Relaxed surfaces of Ca4PdCu3 (Pmm2)

Miller indices refer to the conventional cell with roughly a = 4.0 Å, b = 4.1 Å, c = 10.4 Å. A slab's termination, or an adsorbate's site, needn't be the most stable one. Unless it was free, the lattice is the bulk crystal's, which may come from another functional.

A (001) slab (4 Ca, 3 Cu and 1 Pd atoms), relaxed in LDA with the first 4 atoms held:
8
Lattice="3.9838 0 0 0 4.1425 0 0 0 23.2047" pbc="T T F"
Pd 0 0 9.682
Ca 1.992 2.071 10.439
Ca 0 0 12.683
Cu 1.992 2.071 13.589
Ca 1.992 0 7.529
Cu 0 2.071 8.288
Cu 1.992 0 14.757
Ca 0 2.071 15.652

A (111) slab (16 Ca, 12 Cu and 4 Pd atoms), relaxed in LDA with the first 16 atoms held:
32
Lattice="5.7473 0 0 2.7615 10.8731 0 0 0 24.3895" pbc="T T F"
Cu 1.605 0.917 10.28
Pd 2.986 6.46 10.309
Ca 4.479 1.765 10.512
Ca 5.86 7.19 10.509
Ca 1.605 3.986 11.12
Ca 2.986 9.355 11.101
Cu 4.479 4.694 11.314
Cu 5.86 10.228 11.34
Cu 4.591 0.159 13.049
Pd 5.972 5.702 13.078
Ca 1.717 1.007 13.281
Ca 3.098 6.432 13.278
Ca 4.591 3.228 13.889
Ca 5.972 8.597 13.871
Cu 1.717 3.936 14.083
Cu 3.098 9.47 14.11
Cu 4.377 1.754 7.771
Ca 1.479 2.514 7.77
Pd 5.683 7.267 7.794
Ca 2.823 7.919 7.757
Ca 5.731 10.086 8.346
Ca 4.358 4.738 8.355
Cu 0.094 0.08 8.613
Cu 1.458 5.419 8.565
Pd 3.224 4.96 15.819
Cu 4.601 10.31 15.782
Ca 4.717 0.26 16.027
Ca 6.087 5.707 16
Ca 1.874 2.485 16.641
Ca 3.216 7.826 16.638
Cu 6.065 8.649 16.629
Cu 4.738 3.16 16.663

A (001) slab (4 Ca, 3 Cu and 1 Pd atoms), relaxed in LDA with the first 4 atoms held:
8
Lattice="3.9838 0 0 0 4.1425 0 0 0 23.2625" pbc="T T F"
Cu 1.992 0 9.642
Ca 0 2.071 10.521
Ca 1.992 0 12.824
Cu 0 2.071 13.558
Ca 0 0 7.568
Cu 1.992 2.071 8.46
Pd 0 0 14.929
Ca 1.992 2.071 15.777

A (112) slab (20 Ca, 15 Cu and 5 Pd atoms), relaxed in LDA with the first 16 atoms held:
40
Lattice="5.7473 0 0 -0.2244 11.9566 0 0 0 26.9706" pbc="T T F"
Cu 4.367 10.377 11.235
Ca 2.986 7.818 11.47
Ca 1.493 11.148 11.657
Cu 0.112 8.612 11.905
Pd 0.224 3.806 12.547
Ca 4.591 1.211 12.763
Ca 3.098 4.47 12.91
Cu 1.717 1.855 13.116
Cu 1.605 8.998 13.753
Ca 0.224 6.438 13.989
Ca 4.479 9.769 14.176
Cu 3.098 7.233 14.423
Pd 3.21 2.427 15.066
Ca 1.605 11.789 15.282
Ca 0.337 3.09 15.429
Cu 4.703 0.476 15.634
Ca 4.343 4.059 7.766
Pd 5.545 6.613 7.851
Ca 2.748 7.291 7.871
Cu 1.42 4.758 8.145
Ca -0.052 9.187 8.985
Cu 1.394 11.778 8.955
Ca 4.476 0.513 9.203
Cu 2.827 9.95 9.432
Pd 3.03 5.23 9.986
Ca 1.593 2.614 10.163
Ca 0.122 5.858 10.477
Cu 4.478 3.216 10.562
Cu 4.595 7.653 16.3
Ca 3.203 5.065 16.437
Ca 1.747 8.368 16.777
Cu 0.282 5.813 16.941
Pd 0.489 1.067 17.55
Ca 4.636 10.473 17.752
Ca 3.346 1.744 17.891
Cu 1.757 11.077 18
Cu 1.822 6.1 18.695
Ca 0.472 3.596 19.025
Cu 3.371 4.401 19.141
Ca 4.665 6.944 19.128

A (010) slab (12 Ca, 9 Cu and 3 Pd atoms), relaxed in LDA with the first 8 atoms held:
24
Lattice="3.9838 0 0 0 10.487 0 0 0 25.3763" pbc="T T F"
Ca 0 0.002 11.653
Pd 0 3.003 11.653
Ca 1.992 5.175 11.653
Cu 1.992 8.357 11.653
Ca 1.992 2.246 13.724
Cu 0 4.44 13.724
Ca 0 7.477 13.724
Cu 1.992 9.583 13.724
Ca 1.992 4.971 7.444
Ca 0 10.453 7.5
Pd 0 2.888 7.685
Cu 1.992 8.204 7.673
Ca 1.992 2.215 9.61
Cu 0 4.463 9.577
Ca 0 7.434 9.585
Cu 1.992 9.604 9.552
Ca 0 0.029 15.744
Pd 0 3.011 15.84
Ca 1.992 5.221 15.772
Cu 1.992 8.323 15.81
Cu 1.992 9.744 17.667
Ca 1.992 2.337 17.806
Cu 0 4.598 17.755
Ca 0 7.575 17.855

A (112) slab (20 Ca, 15 Cu and 5 Pd atoms), relaxed in LDA with the first 16 atoms held:
40
Lattice="5.7473 0 0 -0.2244 11.9566 0 0 0 26.9753" pbc="T T F"
Pd 2.986 5.185 11.341
Ca 1.605 2.59 11.557
Ca 0.112 5.849 11.704
Cu 4.479 3.235 11.91
Cu 4.367 10.377 12.547
Ca 2.986 7.818 12.782
Ca 1.493 11.148 12.97
Cu 0.112 8.612 13.217
Pd 0.224 3.806 13.86
Ca 4.591 1.211 14.075
Ca 3.098 4.47 14.223
Cu 1.717 1.855 14.428
Cu 1.605 8.998 15.066
Ca 0.224 6.438 15.301
Ca 4.479 9.769 15.488
Cu 3.098 7.233 15.736
Cu 4.324 1.26 7.85
Ca 2.813 10.649 7.844
Ca 1.467 2.002 7.958
Cu -0.109 11.483 8.277
Pd -0.065 6.555 9.04
Ca 4.344 3.974 9.055
Ca 2.822 7.142 9.242
Cu 1.433 4.578 9.417
Cu 1.436 11.792 10.03
Ca -0.027 9.205 10.188
Ca 4.49 0.576 10.528
Cu 2.874 9.957 10.669
Pd 3.192 2.461 16.427
Ca 1.593 11.77 16.524
Ca 0.337 3.07 16.825
Cu 4.647 0.431 16.929
Cu 4.629 7.678 17.542
Ca 3.205 5.127 17.751
Cu 0.314 5.856 18.032
Ca 1.755 8.395 17.967
Pd 0.471 0.857 18.782
Ca 4.678 10.343 19.096
Ca 3.319 1.662 19.182
Cu 1.85 10.998 19.211

A (102) slab (16 Ca, 12 Cu and 4 Pd atoms), relaxed in LDA with the first 12 atoms held:
32
Lattice="4.1425 0 0 0 13.1705 0 0 0 27.4803" pbc="T T F"
Pd 0 1.139 11.811
Ca 0 11.375 12.082
Ca 2.071 8.337 12.276
Cu 2.071 5.455 12.588
Cu 0 6.431 13.33
Ca 0 3.529 13.626
Ca 2.071 0.537 13.854
Cu 2.071 10.755 14.113
Pd 0 11.9 14.983
Ca 0 8.965 15.255
Ca 2.071 5.927 15.448
Cu 2.071 3.045 15.76
Ca 2.071 5.375 7.714
Cu 2.071 2.526 7.96
Pd 0 3.684 8.699
Ca 0 0.695 8.903
Ca 2.071 10.58 9.147
Cu 2.071 7.774 9.515
Cu 0 8.812 10.118
Ca 0 5.946 10.524
Ca 2.071 2.973 10.722
Cu 2.071 13.14 10.885
Cu 0 4.05 16.566
Ca 0 1.107 16.756
Ca 2.071 11.31 16.977
Cu 2.071 8.38 17.296
Pd 0 9.566 18.031
Ca 0 6.736 18.393
Ca 2.071 3.402 18.629
Cu 2.071 0.455 18.898
Cu 0 1.416 19.468
Ca 0 11.743 19.824

A (107) slab (32 Ca, 24 Cu and 8 Pd atoms), relaxed in LDA with the first 26 atoms held:
64
Lattice="4.1425 0 0 0 29.7936 0 0 0 29.0048" pbc="T T F"
Cu 2.071 5.874 11.811
Cu 0 6.306 12.959
Ca 2.071 8.48 13.081
Ca 0 14.883 13.133
Cu 2.071 17.006 13.119
Pd 0 21.241 13.063
Ca 2.071 23.372 13.07
Ca 0 29.755 13.067
Cu 2.071 2.145 13.214
Cu 0 2.577 14.361
Ca 2.071 4.751 14.483
Ca 0 11.154 14.535
Cu 2.071 13.277 14.521
Pd 0 17.512 14.465
Ca 2.071 19.643 14.472
Ca 0 26.027 14.469
Cu 2.071 28.21 14.616
Cu 0 28.641 15.763
Ca 2.071 1.022 15.886
Ca 0 7.426 15.937
Cu 2.071 9.549 15.924
Pd 0 13.784 15.867
Ca 2.071 15.914 15.874
Ca 0 22.298 15.872
Cu 2.071 24.481 16.018
Cu 0 24.912 17.166
Ca 0 29.682 7.563
Cu 2.071 1.873 7.683
Ca 2.071 4.475 8.791
Pd 0 2.534 8.926
Ca 0 26.029 8.942
Cu 2.071 28.144 8.962
Ca 2.071 0.979 10.317
Ca 0 7.395 10.296
Ca 0 22.317 10.34
Cu 2.071 24.439 10.339
Pd 0 28.625 10.28
Cu 2.071 9.468 10.551
Cu 0 10.009 11.598
Pd 0 24.934 11.645
Ca 0 3.706 11.657
Ca 2.071 12.042 11.654
Ca 0 18.607 11.738
Ca 2.071 27.064 11.682
Cu 2.071 20.739 11.755
Cu 2.071 5.839 17.248
Ca 2.071 12.163 17.285
Ca 0 18.599 17.267
Ca 2.071 27.085 17.268
Ca 0 3.889 17.41
Pd 0 10.051 17.358
Cu 2.071 20.781 17.439
Pd 0 6.452 18.48
Cu 0 21.188 18.523
Ca 0 14.881 18.617
Ca 2.071 8.43 18.702
Ca 2.071 23.366 18.665
Cu 2.071 17.079 18.806
Cu 0 17.474 19.91
Ca 0 11.318 20.09
Ca 2.071 19.648 20.063
Cu 2.071 13.374 20.159
Cu 0 13.939 21.166
Ca 2.071 15.976 21.424

A (101) slab (12 Ca, 9 Cu and 3 Pd atoms), relaxed in LDA with the first 8 atoms held:
24
Lattice="4.1425 0 0 0 11.2182 0 0 0 25.1524" pbc="T T F"
Ca 2.071 5.582 11.234
Ca 2.071 11.202 11.239
Cu 2.071 2.823 12.317
Cu 2.071 8.526 12.353
Pd 0 4.167 12.828
Cu 0 9.673 12.788
Ca 0 1.429 13.918
Ca 0 6.973 13.893
Ca 2.071 1.375 7.677
Ca 2.071 6.95 7.68
Cu 2.071 4.205 8.673
Cu 2.071 9.91 8.718
Cu 0 11.091 9.018
Pd 0 5.61 9.067
Ca 0 2.838 10.209
Ca 0 8.383 10.201
Ca 2.071 4.164 14.927
Ca 2.071 9.776 14.958
Cu 2.071 1.417 16.072
Cu 2.071 7.072 16.141
Pd 0 2.775 16.443
Cu 0 8.251 16.439
Ca 0 0.076 17.485
Ca 0 5.493 17.473

A (100) slab (12 Ca, 9 Cu and 3 Pd atoms), relaxed in LDA with the first 8 atoms held:
24
Lattice="4.1425 0 0 0 10.487 0 0 0 24.9796" pbc="T T F"
Ca 2.071 3.01 11.494
Cu 2.071 6.047 11.494
Pd 0 7.484 11.494
Ca 0 10.485 11.494
Cu 2.071 0.904 13.486
Cu 0 2.13 13.486
Ca 0 5.312 13.486
Ca 2.071 8.241 13.486
Ca 2.071 3.18 7.55
Ca 0 10.299 7.512
Cu 2.071 6.143 7.625
Pd 0 7.495 7.732
Cu 2.071 0.919 9.344
Cu 0 2.114 9.337
Ca 0 5.333 9.526
Ca 2.071 8.258 9.558
Ca 0 0.023 15.44
Ca 2.071 3.007 15.421
Cu 2.071 6.055 15.61
Pd 0 7.482 15.659
Cu 2.071 0.959 17.314
Cu 0 2.122 17.292
Ca 0 5.139 17.409
Ca 2.071 8.418 17.408
